Relaxed point defects in Sr2ZnO2Cu2Te2 (I4/mmm)

Each is one defect in a periodic cell, named by the atoms that it adds and removes. Nearby atoms may have rearranged, and its site needn't be the most stable one. Unless it was free, the lattice is the bulk crystal's, which may come from another functional.

One O vacancy (Cu18O17Sr18Te18Zn9, charge +1, atomic moments summing to 0.5 μB), relaxed in r2SCAN:
80
Lattice="12.4539 0 0 0 12.4539 0 6.227 6.227 9.8461" pbc="T T T"
Zn 4.165 0.011 0.006
O 6.23 0.027 0.001
O 1.981 0.098 0.016
O 8.316 2.08 0.005
O 1.987 4.055 0
Zn 4.162 4.142 0.003
Zn 12.457 4.223 0.012
O 4.131 6.169 0.003
O 8.322 6.164 0
O 12.455 6.288 0.005
O 2.136 8.305 0.001
Zn 4.16 8.303 -0.001
Sr 6.214 2.096 1.622
Sr 6.213 6.228 1.609
Sr 2.07 6.269 1.622
Sr 10.356 6.265 1.619
Sr 2.067 10.392 1.611
Sr 6.212 10.421 1.608
Sr 10.358 10.391 1.607
Sr 2.147 2.088 1.667
Sr 10.271 2.092 1.668
Te 4.145 4.19 3.317
Te 8.29 4.193 3.322
Te 12.446 4.161 3.258
Te 4.156 8.328 3.283
Te 8.278 8.333 3.276
Te 12.441 8.334 3.307
Te 4.148 12.463 3.321
Te 8.284 12.463 3.321
Te 12.438 12.501 3.25
Cu 10.398 4.078 4.912
Cu 14.49 4.089 4.91
Cu 12.473 6.242 4.89
Cu 4.189 6.292 4.939
Cu 8.283 6.302 4.933
Cu 6.218 8.272 4.926
Cu 10.334 8.273 4.917
Cu 14.54 8.267 4.916
Cu 4.198 10.383 4.946
Cu 8.283 10.384 4.941
Cu 12.466 10.454 4.892
Cu 10.394 12.448 4.906
Cu 14.479 12.446 4.899
Cu 4.141 14.568 4.927
Cu 8.345 14.565 4.926
Cu 12.461 14.564 4.918
Cu 6.21 4.136 4.953
Cu 6.212 12.379 4.953
Te 10.393 6.192 6.521
Te 14.533 6.193 6.53
Te 10.395 10.37 6.527
Te 14.532 10.367 6.524
Te 6.237 14.5 6.539
Te 6.237 6.219 6.587
Te 6.239 10.333 6.596
Te 10.4 14.501 6.567
Te 14.523 14.501 6.56
Sr 8.409 8.287 8.178
Sr 12.466 8.283 8.224
Sr 16.534 8.291 8.179
Sr 8.323 12.442 8.237
Sr 12.468 12.412 8.236
Sr 16.612 12.441 8.234
Sr 8.325 16.569 8.225
Sr 12.468 16.606 8.235
Sr 16.609 16.566 8.222
Zn 14.518 6.237 9.841
O 16.693 6.325 9.844
O 10.364 8.3 9.841
O 16.7 10.281 9.829
O 12.451 10.352 9.844
Zn 14.516 10.368 9.839
Zn 6.227 14.53 9.844
O 12.454 14.53 9.845
Zn 14.52 14.53 9.842
O 16.544 14.529 9.843
O 6.225 16.545 9.839
O 10.358 16.669 9.844
O 14.549 16.664 9.841
Zn 6.224 18.611 9.832

One Te vacancy (Cu18O18Sr18Te17Zn9, charge +2), relaxed in r2SCAN:
80
Lattice="12.4539 0 0 0 12.4539 0 6.227 6.227 9.8461" pbc="T T T"
O 12.455 2.046 0.029
O 12.454 6.228 0.019
O 12.455 10.394 0.016
O 2.068 12.451 0.014
O 6.225 12.452 0.018
O 10.396 12.451 0.024
Sr 2.101 2.114 1.537
Sr 10.342 2.11 1.541
Sr 2.105 10.348 1.532
Sr 10.337 10.354 1.536
Sr 6.217 2.111 1.604
Sr 2.091 6.236 1.604
Sr 6.218 6.236 1.584
Sr 10.344 6.237 1.604
Sr 6.218 10.36 1.604
Te 12.451 4.129 3.199
Te 12.452 8.333 3.196
Te 4.121 12.457 3.194
Te 8.318 12.457 3.199
Te 4.156 4.158 3.302
Te 8.298 4.161 3.295
Te 4.155 8.301 3.3
Te 8.301 8.301 3.299
Cu 6.231 4.083 4.93
Cu 10.374 4.232 4.88
Cu 14.524 4.243 4.878
Cu 4.1 6.231 4.93
Cu 8.365 6.232 4.932
Cu 12.465 6.238 4.881
Cu 10.381 8.21 4.888
Cu 14.522 8.2 4.882
Cu 6.229 8.348 4.926
Cu 4.25 10.383 4.886
Cu 8.203 10.385 4.876
Cu 6.21 12.437 4.887
Cu 4.242 14.526 4.885
Cu 8.22 14.532 4.879
Cu 12.454 9.749 5.265
Cu 9.75 12.448 5.253
Cu 15.16 12.45 5.266
Cu 12.455 15.155 5.256
Te 6.233 6.218 6.522
Te 10.351 10.348 6.523
Te 14.562 10.343 6.517
Te 10.357 14.546 6.521
Te 14.557 14.552 6.521
Te 10.417 6.218 6.565
Te 14.507 6.22 6.571
Te 6.232 10.394 6.571
Te 6.233 14.491 6.566
Sr 8.315 8.285 8.206
Sr 16.616 8.288 8.208
Sr 12.468 12.436 8.211
Sr 8.313 16.595 8.203
Sr 16.62 16.592 8.205
Sr 12.467 8.276 8.281
Sr 8.298 12.438 8.281
Sr 16.632 12.439 8.281
Sr 12.466 16.605 8.28
Zn 6.231 6.222 9.69
Zn 10.382 6.224 9.832
Zn 14.532 6.224 9.833
O 10.375 8.306 9.827
O 14.538 8.301 9.826
Zn 6.228 10.375 9.835
O 8.299 10.373 9.829
Zn 10.388 10.384 9.813
O 12.458 10.374 9.823
Zn 14.525 10.382 9.814
O 16.61 10.366 9.825
O 10.378 12.449 9.826
O 14.536 12.449 9.823
Zn 6.228 14.527 9.832
O 8.304 14.528 9.83
Zn 10.389 14.515 9.808
O 12.457 14.523 9.824
Zn 14.523 14.517 9.807
O 16.605 14.534 9.827
O 10.381 16.597 9.831
O 14.531 16.602 9.829

One Te vacancy (Cu18O18Sr18Te17Zn9, charge -2), loosely relaxed in r2SCAN:
80
Lattice="12.4539 0 0 0 12.4539 0 6.227 6.227 9.8461" pbc="T T T"
O 4.173 2.115 0.005
O 8.283 2.102 0.004
O 2.09 4.183 0.03
O 10.356 4.162 0.021
Zn 12.454 4.168 0.002
O 12.442 6.225 0.007
O 2.099 8.262 0.027
O 10.345 8.281 0.022
Zn 12.453 8.274 0.013
O 4.187 10.34 0.001
O 8.27 10.354 0.003
Zn 12.465 12.44 0.691
Sr 6.216 6.239 1.544
Sr 2.011 2.043 1.615
Sr 10.426 2.027 1.614
Sr 6.218 2.098 1.575
Sr 2.028 6.237 1.624
Sr 10.394 6.238 1.615
Sr 2.025 10.429 1.606
Sr 6.218 10.383 1.571
Sr 10.408 10.443 1.609
Te 4.158 4.168 3.256
Te 8.286 4.158 3.252
Te 4.145 8.308 3.262
Te 8.292 8.314 3.26
Te 12.447 8.417 3.347
Te 4.114 12.466 3.269
Te 8.322 12.462 3.297
Te 12.447 4.057 3.372
Cu 6.227 4.097 4.904
Cu 10.3 4.18 4.919
Cu 14.579 4.227 4.904
Cu 4.097 6.242 4.902
Cu 8.357 6.235 4.903
Cu 12.488 6.259 4.87
Cu 10.332 8.23 4.899
Cu 14.555 8.182 4.888
Cu 6.218 8.323 4.899
Cu 4.204 10.399 4.908
Cu 8.283 10.384 4.918
Cu 6.21 12.404 4.89
Cu 10.374 12.458 4.859
Cu 14.549 12.457 4.872
Cu 4.167 14.548 4.902
Cu 8.319 14.568 4.918
Cu 12.457 11.225 4.97
Cu 12.455 13.689 4.988
Te 6.224 6.214 6.479
Te 10.373 10.338 6.514
Te 14.55 10.323 6.484
Te 6.236 14.491 6.521
Te 10.371 14.545 6.545
Te 14.547 14.552 6.511
Te 10.412 6.222 6.551
Te 14.524 6.229 6.584
Te 6.235 10.373 6.557
Sr 12.465 8.325 8.215
Sr 8.344 12.438 8.246
Sr 12.476 12.426 8.178
Sr 16.582 12.437 8.24
Sr 12.463 16.556 8.22
Sr 8.28 8.242 8.284
Sr 16.658 8.249 8.289
Sr 8.27 16.627 8.272
Sr 16.667 16.62 8.28
O 8.428 6.217 9.78
Zn 10.405 6.224 9.816
O 12.451 6.237 9.836
Zn 14.509 6.224 9.807
O 16.494 6.218 9.795
O 6.236 8.41 9.79
Zn 10.369 10.381 9.834
O 12.464 10.385 9.811
Zn 14.541 10.374 9.84
O 10.402 12.444 9.813
O 14.522 12.443 9.813
Zn 10.372 14.52 9.825
O 12.465 14.505 9.813
Zn 14.536 14.527 9.831
O 6.235 16.479 9.769

One Te vacancy (Cu18O18Sr18Te17Zn9, charge +1, atomic moments summing to 0.3 μB), relaxed in r2SCAN:
80
Lattice="12.4539 0 0 0 12.4539 0 6.227 6.227 9.8461" pbc="T T T"
O 12.454 6.228 0.005
O 6.226 12.454 0.005
Zn 12.456 12.45 0.04
Sr 2.057 2.071 1.582
Sr 6.217 2.107 1.596
Sr 10.384 2.068 1.581
Sr 2.086 6.236 1.599
Sr 6.218 6.237 1.586
Sr 10.35 6.238 1.596
Sr 2.063 10.391 1.582
Sr 6.219 10.368 1.599
Sr 10.383 10.396 1.582
Te 12.45 4.143 3.205
Te 12.453 8.31 3.219
Te 4.142 12.454 3.215
Te 8.303 12.458 3.207
Te 4.145 4.145 3.292
Te 8.307 4.151 3.285
Te 4.147 8.309 3.293
Te 8.31 8.31 3.289
Cu 6.23 4.091 4.916
Cu 10.389 4.21 4.885
Cu 14.507 4.224 4.88
Cu 4.111 6.229 4.916
Cu 8.353 6.23 4.917
Cu 12.469 6.222 4.877
Cu 10.396 8.226 4.897
Cu 14.512 8.217 4.891
Cu 6.23 8.338 4.915
Cu 4.234 10.398 4.889
Cu 8.224 10.401 4.88
Cu 6.225 12.431 4.881
Cu 4.222 14.51 4.894
Cu 8.239 14.517 4.882
Cu 12.453 9.892 5.18
Cu 9.879 12.451 5.175
Cu 15.007 12.45 5.173
Cu 12.452 15.018 5.169
Te 6.233 6.217 6.505
Te 10.357 10.354 6.519
Te 14.556 10.351 6.511
Te 10.359 14.544 6.52
Te 14.549 14.547 6.515
Te 10.41 6.216 6.556
Te 14.513 6.218 6.561
Te 6.233 10.389 6.562
Te 6.235 14.495 6.555
Sr 8.304 8.275 8.228
Sr 16.627 8.279 8.224
Sr 12.467 12.438 8.217
Sr 8.299 16.608 8.231
Sr 16.63 16.603 8.226
Sr 12.465 8.285 8.263
Sr 8.308 12.441 8.267
Sr 16.624 12.44 8.262
Sr 12.464 16.597 8.266
O 8.311 6.224 9.833
Zn 10.383 6.225 9.833
Zn 14.531 6.225 9.833
O 16.608 6.225 9.842
O 6.228 8.293 9.843
O 10.376 8.304 9.834
O 14.538 8.301 9.827
Zn 6.229 10.377 9.834
O 8.3 10.373 9.835
Zn 10.378 10.376 9.837
O 12.457 10.375 9.827
Zn 14.535 10.374 9.834
O 16.611 10.367 9.826
O 10.38 12.451 9.83
O 14.536 12.451 9.827
Zn 6.229 14.526 9.833
O 8.303 14.526 9.843
Zn 10.379 14.529 9.837
O 12.457 14.525 9.83
Zn 14.534 14.531 9.835
O 16.608 14.533 9.833
O 6.228 16.602 9.833
O 10.382 16.602 9.842
O 14.532 16.605 9.835

One Te vacancy (Cu18O18Sr18Te17Zn9, charge -1, atomic moments summing to 0.5 μB), relaxed in r2SCAN:
80
Lattice="12.4539 0 0 0 12.4539 0 6.227 6.227 9.8461" pbc="T T T"
O 0.002 2.101 0.002
O 4.155 2.096 0
O 8.304 2.084 -0.001
Zn 8.314 4.148 0.009
O 10.377 4.144 0.014
O 2.069 4.158 0.021
Zn 4.142 4.153 0.006
Zn 12.453 4.157 0.018
O 12.444 6.228 0.011
O 2.077 8.287 0.019
Zn 8.311 8.301 0.002
O 10.368 8.3 0.015
Zn 12.453 8.293 0.016
O 10.347 12.453 0.006
Zn 12.459 12.448 0.27
Sr 2.021 2.05 1.632
Sr 10.415 2.039 1.638
Sr 6.216 2.097 1.582
Sr 2.019 6.24 1.629
Sr 6.217 6.24 1.571
Sr 10.404 6.241 1.626
Sr 2.033 10.423 1.62
Sr 6.217 10.385 1.579
Sr 10.402 10.435 1.627
Te 4.161 4.164 3.271
Te 8.285 4.165 3.267
Te 4.155 8.311 3.273
Te 8.287 8.311 3.273
Te 4.141 12.462 3.276
Te 8.306 12.467 3.29
Te 12.444 4.029 3.395
Te 12.446 8.454 3.384
Cu 12.457 11.187 4.822
Cu 10.386 12.442 4.807
Cu 14.529 12.443 4.809
Cu 6.225 4.113 4.922
Cu 10.303 4.181 4.928
Cu 14.577 4.219 4.92
Cu 4.117 6.24 4.921
Cu 8.345 6.24 4.921
Cu 12.487 6.252 4.881
Cu 10.325 8.23 4.921
Cu 14.563 8.195 4.914
Cu 6.218 8.305 4.916
Cu 4.195 10.389 4.923
Cu 8.289 10.385 4.927
Cu 6.217 12.411 4.918
Cu 12.456 13.679 4.882
Cu 4.175 14.551 4.919
Cu 8.316 14.567 4.924
Te 6.232 6.218 6.516
Te 10.411 10.359 6.495
Te 14.51 10.351 6.468
Te 6.236 14.498 6.542
Te 10.415 14.521 6.507
Te 14.508 14.528 6.484
Te 10.404 6.215 6.57
Te 14.528 6.217 6.598
Te 6.235 10.368 6.567
Sr 12.465 8.317 8.22
Sr 8.34 12.437 8.244
Sr 12.476 12.428 8.197
Sr 16.587 12.436 8.24
Sr 12.465 16.562 8.216
Sr 8.307 8.28 8.269
Sr 16.629 8.284 8.271
Sr 8.299 16.597 8.261
Sr 16.635 16.591 8.266
O 8.348 6.225 9.831
Zn 10.387 6.226 9.828
O 12.45 6.233 9.842
Zn 14.523 6.226 9.826
O 12.463 10.379 9.826
O 10.385 12.447 9.833
O 14.536 12.446 9.834
Zn 10.371 14.524 9.84
O 12.464 14.519 9.824
O 6.228 16.565 9.822
O 10.392 16.589 9.842
O 14.521 16.601 9.842

One Sr vacancy (Cu18O18Sr17Te18Zn9, charge -2), relaxed in r2SCAN:
80
Lattice="12.4539 0 0 0 12.4539 0 6.227 6.227 9.8461" pbc="T T T"
O 12.452 6.226 0.022
O 6.225 12.452 0.023
O 6.227 4.002 0.08
O 4.001 6.226 0.08
O 8.447 6.229 0.082
O 6.223 8.454 0.08
Sr 6.219 6.232 1.192
Sr 2.08 2.112 1.577
Sr 6.209 2.075 1.627
Sr 10.342 2.112 1.578
Sr 2.055 6.247 1.62
Sr 10.377 6.247 1.626
Sr 2.078 10.374 1.578
Sr 6.206 10.398 1.62
Sr 10.345 10.373 1.579
Te 12.437 12.467 3.244
Te 12.446 4.141 3.345
Te 4.165 4.184 3.283
Te 8.276 4.181 3.287
Te 4.163 8.292 3.28
Te 8.275 8.294 3.28
Te 12.443 8.346 3.344
Te 4.113 12.456 3.343
Te 8.313 12.461 3.34
Cu 6.218 4.135 4.927
Cu 4.152 6.24 4.927
Cu 8.311 6.242 4.928
Cu 12.456 6.247 4.913
Cu 6.216 8.293 4.927
Cu 12.459 10.459 4.938
Cu 6.211 12.44 4.911
Cu 10.424 12.441 4.948
Cu 14.452 12.446 4.938
Cu 12.459 14.484 4.944
Cu 10.297 4.07 4.97
Cu 14.604 4.071 4.971
Cu 10.293 8.368 4.968
Cu 14.603 8.369 4.969
Cu 4.086 10.302 4.974
Cu 8.387 10.308 4.975
Cu 4.085 14.615 4.962
Cu 8.381 14.614 4.967
Te 10.388 6.223 6.544
Te 14.525 6.219 6.542
Te 6.232 10.373 6.544
Te 6.23 14.514 6.541
Te 6.231 6.215 6.553
Te 10.438 10.41 6.616
Te 14.482 10.419 6.607
Te 10.429 14.477 6.61
Te 14.49 14.475 6.606
Sr 8.319 8.296 8.228
Sr 16.611 8.296 8.227
Sr 8.329 12.437 8.249
Sr 8.318 16.586 8.226
Sr 12.465 16.578 8.249
Sr 16.611 16.584 8.227
Sr 12.468 8.302 8.256
Sr 16.598 12.44 8.256
Zn 10.419 10.415 9.727
Zn 14.486 10.42 9.721
Zn 10.413 14.49 9.728
Zn 14.487 14.488 9.723
Zn 6.226 6.229 9.84
O 8.289 6.23 9.84
Zn 10.371 6.226 9.819
Zn 14.536 6.225 9.819
O 16.618 6.226 9.839
O 6.223 8.299 9.841
O 10.353 8.283 9.82
O 14.553 8.28 9.814
Zn 6.224 10.374 9.817
O 8.286 10.354 9.812
O 16.615 10.355 9.813
Zn 6.225 14.535 9.818
O 8.284 14.553 9.82
O 16.62 14.555 9.821
O 6.227 16.613 9.84
O 10.349 16.624 9.82
O 14.553 16.621 9.814

One interstitial O atom (Cu18O19Sr18Te18Zn9, charge -2), loosely relaxed in r2SCAN:
82
Lattice="12.4539 0 0 0 12.4539 0 6.227 6.227 9.8461" pbc="T T T"
O 10.38 0.024 0.008
O 6.228 4.12 0
O 10.396 4.127 0.013
O 2.099 4.151 0.002
Zn 4.192 4.185 0.035
Zn 12.444 4.182 0.019
O 0.041 6.234 0.019
O 4.138 6.248 0.005
O 0.036 10.39 -0.001
O 4.157 10.381 0.009
Zn 4.193 12.432 0.02
Zn 12.44 12.434 0.018
O 6.255 12.461 0.022
Sr 2.082 2.095 1.524
Sr 6.221 2.094 1.586
Sr 10.398 2.088 1.591
Sr 2.084 6.238 1.595
Sr 10.138 6.505 1.607
Sr 6.517 6.558 1.647
O 8.331 8.317 1.608
Sr 10.105 10.141 1.613
Sr 6.458 10.188 1.571
Sr 2.074 10.411 1.579
Te 8.328 4.188 3.197
Te 4.157 8.343 3.233
Te 12.443 8.322 3.218
Te 8.308 12.475 3.247
Te 4.208 4.217 3.273
Te 12.455 4.19 3.289
Te 12.432 12.427 3.271
Te 4.179 12.462 3.274
Te 8.307 8.314 4.379
Cu 6.323 4.141 4.899
Cu 10.343 4.144 4.893
Cu 14.581 4.097 4.869
Cu 4.157 6.314 4.886
Cu 12.471 6.302 4.888
Cu 14.502 8.265 4.889
Cu 12.454 10.345 4.905
Cu 4.206 10.394 4.91
Cu 6.255 12.393 4.9
Cu 10.362 12.437 4.895
Cu 14.536 12.43 4.869
Cu 12.471 14.523 4.871
Cu 4.135 14.582 4.865
Cu 8.32 14.624 4.891
Cu 8.319 5.854 5.208
Cu 5.849 8.311 5.2
Cu 10.762 8.31 5.207
Cu 8.319 10.769 5.201
Te 14.544 6.223 6.493
Te 14.551 10.343 6.49
Te 6.249 14.512 6.484
Te 10.376 14.517 6.497
Te 14.548 14.501 6.522
Te 6.15 6.142 6.642
Te 10.485 6.146 6.638
Te 6.166 10.451 6.685
Te 10.48 10.459 6.661
Sr 8.33 8.28 8.119
Sr 12.468 16.597 8.206
Sr 16.648 16.604 8.233
Sr 12.473 8.292 8.26
Sr 16.632 8.294 8.261
Sr 8.325 12.444 8.265
Sr 12.46 12.421 8.259
Sr 16.633 12.428 8.251
Sr 8.321 16.601 8.256
O 14.539 12.352 9.638
O 12.376 14.54 9.622
O 16.723 14.533 9.62
Zn 14.534 14.552 9.557
O 14.541 16.698 9.606
O 8.318 6.232 9.832
Zn 14.548 6.249 9.77
O 6.244 8.3 9.843
O 10.388 8.289 9.832
O 14.54 8.31 9.808
Zn 14.54 10.36 9.804
Zn 6.261 14.538 9.781
O 8.312 14.542 9.809
Zn 10.372 14.535 9.778

One interstitial O atom (Cu18O19Sr18Te18Zn9, charge -1, atomic moments summing to 0.7 μB), loosely relaxed in r2SCAN:
82
Lattice="12.4539 0 0 0 12.4539 0 6.227 6.227 9.8461" pbc="T T T"
O 10.378 0.008 0.006
O 0.016 2.078 0.007
O 4.164 2.069 -0.001
O 6.239 4.143 0.001
O 10.386 4.146 0.013
O 2.097 4.156 0.011
Zn 4.19 4.185 0.038
Zn 12.443 4.183 0.03
O 0.027 6.24 0.016
O 4.163 6.251 0.01
Zn 4.191 12.434 0.023
Zn 12.441 12.435 0.024
O 6.256 12.455 0.004
Sr 2.078 2.1 1.584
Sr 6.218 2.091 1.585
Sr 10.394 2.092 1.591
Sr 2.083 6.242 1.595
Sr 6.407 6.447 1.593
Sr 10.204 6.434 1.599
Sr 6.395 10.245 1.562
Sr 10.194 10.229 1.581
Sr 2.078 10.416 1.581
O 8.318 8.318 1.804
Te 8.312 4.173 3.209
Te 4.166 8.346 3.234
Te 12.457 8.329 3.22
Te 8.302 12.466 3.246
Te 4.205 4.215 3.273
Te 12.44 4.2 3.286
Te 12.43 12.436 3.269
Te 4.178 12.459 3.27
Te 8.308 8.312 4.153
Cu 6.305 4.135 4.914
Cu 10.332 4.143 4.902
Cu 14.563 4.101 4.862
Cu 4.161 6.317 4.893
Cu 12.469 6.31 4.898
Cu 14.519 8.268 4.889
Cu 4.214 10.397 4.911
Cu 12.457 10.357 4.914
Cu 6.252 12.392 4.903
Cu 10.354 12.429 4.899
Cu 14.529 12.423 4.864
Cu 12.481 14.542 4.864
Cu 4.156 14.58 4.862
Cu 8.323 14.594 4.891
Cu 8.315 5.893 5.138
Cu 5.902 8.31 5.131
Cu 10.725 8.31 5.138
Cu 8.318 10.719 5.132
Te 14.545 6.225 6.497
Te 14.557 10.341 6.493
Te 6.258 14.506 6.492
Te 10.379 14.52 6.495
Te 14.555 14.501 6.496
Te 6.19 6.177 6.623
Te 10.445 6.176 6.62
Te 10.439 10.424 6.638
Te 6.209 10.411 6.653
Sr 8.332 8.284 8.223
Sr 12.482 12.439 8.229
Sr 16.626 12.441 8.241
Sr 12.478 16.591 8.193
Sr 16.631 16.587 8.214
Sr 12.483 8.293 8.256
Sr 16.627 8.293 8.262
Sr 8.328 12.45 8.265
Sr 8.323 16.591 8.251
O 14.54 12.399 9.681
O 12.418 14.541 9.666
Zn 14.539 14.542 9.689
O 16.676 14.535 9.671
O 14.541 16.659 9.659
O 8.316 6.23 9.842
Zn 14.546 6.239 9.775
O 14.542 8.309 9.814
Zn 14.541 10.374 9.806
Zn 6.247 14.537 9.794
O 8.315 14.54 9.813
Zn 10.386 14.538 9.779
O 6.246 16.607 9.844
O 10.394 16.604 9.845

One interstitial Te atom (Cu18O18Sr18Te19Zn9, charge -2), relaxed in r2SCAN:
82
Lattice="12.4539 0 0 0 12.4539 0 6.227 6.227 9.8461" pbc="T T T"
O 2.098 0.012 0.018
O 10.397 0.079 0.005
O 0.026 2.087 0.031
O 4.165 2.094 0.021
O 10.404 4.106 0.003
O 2.093 4.156 0.032
O 0.072 6.218 0.004
O 4.104 6.241 0.002
Sr 6.184 6.232 1.428
Sr 10.444 6.205 1.416
Sr 6.214 10.437 1.439
Sr 10.414 10.464 1.434
Sr 2.084 2.109 1.595
Sr 6.229 2.109 1.594
Sr 10.383 2.105 1.603
Sr 2.078 6.257 1.601
Sr 2.078 10.408 1.593
Te 8.342 8.309 2.214
Te 8.319 4.29 3.174
Te 4.236 8.34 3.211
Te 12.362 8.331 3.193
Te 8.319 12.415 3.234
Te 4.193 4.196 3.284
Te 12.449 4.192 3.289
Te 4.186 12.466 3.266
Te 12.466 12.46 3.28
Cu 14.508 8.253 4.721
Cu 8.312 14.63 4.725
Cu 6.304 4.149 4.882
Cu 10.335 4.136 4.882
Cu 14.561 4.267 4.863
Cu 4.133 6.301 4.878
Cu 12.482 6.301 4.877
Cu 4.217 10.401 4.893
Cu 12.431 10.371 4.888
Cu 6.253 12.397 4.89
Cu 10.387 12.431 4.888
Cu 14.574 12.358 4.877
Cu 12.333 14.549 4.863
Cu 4.235 14.553 4.873
Te 8.304 8.312 5.139
Cu 8.314 5.732 5.32
Cu 5.735 8.307 5.297
Cu 10.887 8.307 5.309
Cu 8.321 10.881 5.294
Te 14.548 10.29 6.444
Te 14.522 14.541 6.37
Te 14.54 6.3 6.497
Te 6.308 14.517 6.455
Te 10.301 14.522 6.482
Te 6.086 6.094 6.699
Te 10.532 6.091 6.69
Te 6.111 10.509 6.74
Te 10.518 10.518 6.72
Sr 12.535 12.496 8.093
Sr 16.565 12.512 8.09
Sr 12.521 16.548 8.104
Sr 16.575 16.539 8.1
Sr 8.327 8.299 8.292
Sr 12.466 8.308 8.263
Sr 16.627 8.307 8.269
Sr 8.318 12.452 8.27
Sr 8.318 16.611 8.258
O 14.55 12.33 9.482
O 12.347 14.527 9.497
O 16.764 14.532 9.487
O 14.545 16.753 9.503
Zn 14.54 14.526 9.584
Zn 14.541 6.266 9.718
Zn 14.542 10.371 9.728
Zn 6.266 14.548 9.726
Zn 10.372 14.546 9.718
Zn 6.237 6.243 9.767
Zn 10.394 6.235 9.766
O 12.446 6.28 9.842
O 14.528 8.318 9.807
Zn 6.24 10.389 9.769
Zn 10.392 10.397 9.773
O 12.448 10.362 9.842
O 8.304 14.553 9.806
O 6.276 16.648 9.845
O 10.357 16.62 9.837

One interstitial Te atom (Cu18O18Sr18Te19Zn9, charge -1, atomic moments summing to 0.7 μB), loosely relaxed in r2SCAN:
82
Lattice="12.4539 0 0 0 12.4539 0 6.227 6.227 9.8461" pbc="T T T"
O 0.027 2.082 0.005
O 2.092 4.153 0.004
Sr 6.168 6.218 1.442
Sr 10.449 6.194 1.433
Sr 6.187 10.462 1.456
Sr 10.431 10.482 1.452
Sr 2.081 2.11 1.584
Sr 6.233 2.107 1.592
Sr 10.379 2.104 1.602
Sr 2.077 6.258 1.6
Sr 2.077 10.404 1.592
Te 8.33 8.321 2.196
Te 8.315 4.283 3.201
Te 4.226 8.342 3.234
Te 12.37 8.334 3.217
Te 4.186 4.196 3.279
Te 12.451 4.193 3.293
Te 8.313 12.426 3.254
Te 4.178 12.472 3.261
Te 12.465 12.466 3.28
Cu 14.506 8.255 4.749
Cu 8.323 14.635 4.757
Cu 6.29 4.148 4.888
Cu 10.342 4.136 4.89
Cu 14.56 4.261 4.868
Cu 4.138 6.292 4.882
Cu 12.486 6.299 4.887
Cu 4.214 10.409 4.895
Cu 12.437 10.38 4.896
Cu 14.568 12.349 4.873
Cu 6.238 12.407 4.893
Cu 10.391 12.436 4.894
Cu 4.251 14.556 4.87
Cu 12.342 14.553 4.868
Te 8.304 8.313 4.972
Cu 8.317 5.737 5.327
Cu 5.732 8.309 5.312
Cu 10.883 8.308 5.319
Cu 8.32 10.888 5.308
Te 14.537 14.532 6.378
Te 14.545 6.287 6.503
Te 14.551 10.299 6.458
Te 6.306 14.52 6.471
Te 10.321 14.522 6.495
Te 6.117 6.115 6.697
Te 10.515 6.112 6.691
Te 6.135 10.49 6.725
Te 10.501 10.495 6.712
Sr 12.529 12.487 8.094
Sr 16.576 12.497 8.092
Sr 16.586 16.55 8.103
Sr 12.513 16.559 8.106
Sr 8.329 8.293 8.25
Sr 12.481 8.307 8.264
Sr 16.616 8.304 8.27
Sr 8.319 12.465 8.272
Sr 8.319 16.597 8.262
O 14.549 12.374 9.508
O 12.392 14.528 9.521
Zn 14.542 14.532 9.511
O 16.714 14.529 9.509
O 14.546 16.702 9.526
Zn 14.541 6.247 9.721
Zn 14.54 10.384 9.731
Zn 6.245 14.543 9.728
Zn 10.385 14.542 9.728
Zn 6.239 6.241 9.76
O 8.324 6.239 9.843
Zn 10.392 6.234 9.761
O 12.46 6.27 9.834
O 16.614 6.293 9.845
O 10.39 8.315 9.844
O 14.531 8.32 9.818
O 16.621 10.343 9.842
Zn 6.241 10.384 9.76
Zn 10.388 10.391 9.762
O 12.456 10.37 9.835
O 6.285 12.454 9.842
O 10.34 12.474 9.842
O 8.3 14.551 9.818
O 6.264 16.633 9.836
O 10.365 16.608 9.832

One interstitial Sr atom (Cu18O18Sr19Te18Zn9, charge +2), loosely relaxed in r2SCAN:
82
Lattice="12.4539 0 0 0 12.4539 0 6.227 6.227 9.8461" pbc="T T T"
O 8.325 6.237 0.017
O 12.426 6.238 0.014
O 2.055 8.315 0.005
O 6.242 8.312 0.01
Zn 4.147 12.448 0.021
Zn 4.148 4.15 0.057
Zn 8.295 4.145 0.059
Zn 12.455 4.147 0.05
Zn 4.148 8.291 0.058
O 4.144 2.012 0.158
O 2.022 4.16 0.176
O 6.271 4.156 0.176
O 4.147 6.273 0.181
Sr 10.368 10.39 1.249
Sr 10.371 2.095 1.456
Sr 10.368 6.242 1.513
Sr 2.066 10.39 1.476
Sr 6.211 10.391 1.481
Sr 2.091 2.124 1.64
Sr 6.185 2.116 1.644
Sr 2.086 6.223 1.67
Sr 6.193 6.225 1.674
Te 4.145 12.421 3.233
Te 8.343 4.162 3.259
Te 12.403 4.171 3.27
Te 8.285 8.314 3.322
Te 12.471 8.325 3.318
Te 4.149 8.369 3.268
Te 8.247 12.537 3.305
Te 12.515 12.536 3.307
Te 4.145 4.156 3.401
Cu 7.339 10.419 4.449
Sr 10.379 10.507 4.434
Cu 10.38 13.542 4.395
Cu 10.38 7.443 4.522
Cu 13.432 10.423 4.459
Cu 10.372 3.899 4.932
Cu 6.306 4.131 4.913
Cu 14.444 4.135 4.916
Cu 4.147 6.327 4.906
Cu 4.143 14.449 4.911
Cu 8.288 6.116 4.964
Cu 12.487 6.143 4.961
Cu 6.095 8.296 4.98
Cu 14.661 8.29 4.985
Cu 4.149 10.41 4.97
Cu 6.015 12.448 5.011
Cu 14.755 12.447 5.034
Cu 8.279 14.705 5.012
Cu 12.479 14.708 5.012
Te 6.237 6.227 6.527
Te 14.524 6.223 6.539
Te 6.23 14.501 6.547
Te 10.383 6.112 6.615
Te 14.522 14.507 6.555
Te 6.225 10.371 6.676
Te 14.54 10.365 6.688
Te 10.376 14.438 6.725
Te 10.374 10.328 7.25
Sr 16.619 16.589 8.017
Sr 16.618 8.273 8.181
Sr 16.613 12.439 8.226
Sr 8.302 16.57 8.195
Sr 12.473 16.57 8.198
Sr 8.286 8.228 8.309
Sr 12.482 8.233 8.315
Sr 8.277 12.442 8.353
Sr 12.491 12.438 8.354
O 16.607 6.219 9.729
O 16.603 14.54 9.749
O 6.21 16.599 9.734
O 14.536 16.602 9.74
Zn 6.234 6.229 9.755
Zn 14.522 6.231 9.756
O 6.212 8.287 9.821
O 14.542 8.285 9.826
O 16.604 10.38 9.832
Zn 6.229 14.519 9.769
Zn 14.523 14.518 9.77
O 10.375 16.596 9.823
O 8.284 18.646 9.819
O 12.465 18.652 9.826
